Relaxed structures: Sc5Sb4Se

A uniaxial stress strained Sc5Sb4Se along [100]. Positive strain is tensile. Indices refer to the conventional cell of the ordered crystal (I4/m). On the cubic axes of the simpler crystal in which Sb and Se aren't told apart, [100] is of the type <310>. The atoms and the rest of the lattice relaxed, so that the only stress is the imposed one.

Sc5Sb4Se (I4/m), -0.75% uniaxial strain along [100], relaxed in r2SCAN (VASP):
{"group": "C2/m", "cell": {"a": 12.92, "b": 5.833, "c": 9.108, "beta": 134.62}, "sites": [["Sb", "4i", 0.097, 0, 0.398], ["Sb", "4i", 0.1991, 0.5, 0.7957], ["Sc", "2a", 0, 0, 0], ["Sc", "4i", 0.0997, 0.5, 0.3916], ["Sc", "4i", 0.2075, 0, 0.8077], ["Se", "2b", 0, 0.5, 0]]}

Sc5Sb4Se (I4/m), -0.75% uniaxial strain along [100], relaxed in PBEsol (VASP):
{"group": "C2/m", "cell": {"a": 12.734, "b": 5.754, "c": 8.982, "beta": 134.56}, "sites": [["Sb", "4i", 0.0957, 0, 0.3981], ["Sb", "4i", 0.1978, 0.5, 0.7931], ["Sc", "2a", 0, 0, 0], ["Sc", "4i", 0.1001, 0.5, 0.3895], ["Sc", "4i", 0.2102, 0, 0.8108], ["Se", "2b", 0, 0.5, 0]]}

Sc5Sb4Se (I4/m), +0.75% uniaxial strain along [100], relaxed in r2SCAN (VASP):
{"group": "C2/m", "cell": {"a": 12.99, "b": 5.823, "c": 9.156, "beta": 134.62}, "sites": [["Sb", "4i", 0.0972, 0, 0.3979], ["Sb", "4i", 0.1993, 0.5, 0.796], ["Sc", "2a", 0, 0, 0], ["Sc", "4i", 0.0997, 0.5, 0.392], ["Sc", "4i", 0.2071, 0, 0.8073], ["Se", "2b", 0, 0.5, 0]]}

Sc5Sb4Se (I4/m), +0.75% uniaxial strain along [100], relaxed in PBEsol (VASP):
{"group": "C2/m", "cell": {"a": 12.799, "b": 5.746, "c": 9.027, "beta": 134.58}, "sites": [["Sb", "4i", 0.0959, 0, 0.3981], ["Sb", "4i", 0.1979, 0.5, 0.7934], ["Sc", "2a", 0, 0, 0], ["Sc", "4i", 0.1, 0.5, 0.3898], ["Sc", "4i", 0.2098, 0, 0.8104], ["Se", "2b", 0, 0.5, 0]]}

Sc5Sb4Se (I4/m), +1.5% uniaxial strain along [100], relaxed in r2SCAN (VASP):
{"group": "C2/m", "cell": {"a": 13.006, "b": 5.818, "c": 9.137, "beta": 134.26}, "sites": [["Sb", "4i", 0.0974, 0, 0.3981], ["Sb", "4i", 0.1994, 0.5, 0.796], ["Sc", "2a", 0, 0, 0], ["Sc", "4i", 0.0994, 0.5, 0.3916], ["Sc", "4i", 0.2065, 0, 0.807], ["Se", "2b", 0, 0.5, 0]]}

Sc5Sb4Se (I4/m), +1.5% uniaxial strain along [100], relaxed in PBEsol (VASP):
{"group": "C2/m", "cell": {"a": 12.804, "b": 5.743, "c": 9.005, "beta": 134.16}, "sites": [["Sb", "4i", 0.0962, 0, 0.3983], ["Sb", "4i", 0.1981, 0.5, 0.7935], ["Sc", "2a", 0, 0, 0], ["Sc", "4i", 0.0997, 0.5, 0.3894], ["Sc", "4i", 0.2094, 0, 0.8103], ["Se", "2b", 0, 0.5, 0]]}

Sc5Sb4Se (I4/m), +1.5% uniaxial strain along [100], other dimensions held, relaxed in r2SCAN (VASP):
{"group": "C2/m", "cell": {"a": 13.076, "b": 5.828, "c": 9.177, "beta": 134.57}, "sites": [["Sb", "4i", 0.0975, 0, 0.7969], ["Sb", "4i", 0.1994, 0.5, 0.6027], ["Sc", "2a", 0, 0, 0], ["Sc", "4i", 0.0995, 0.5, 0.8071], ["Sc", "4i", 0.2063, 0, 0.6059], ["Se", "2b", 0, 0.5, 0]]}

Sc5Sb4Se (I4/m), +1.5% uniaxial strain along [100], other dimensions held, relaxed in PBEsol (VASP):
{"group": "C2/m", "cell": {"a": 12.894, "b": 5.75, "c": 9.049, "beta": 134.57}, "sites": [["Sb", "4i", 0.0962, 0, 0.7943], ["Sb", "4i", 0.1981, 0.5, 0.6026], ["Sc", "2a", 0, 0, 0], ["Sc", "4i", 0.0998, 0.5, 0.81], ["Sc", "4i", 0.2092, 0, 0.6085], ["Se", "2b", 0, 0.5, 0]]}
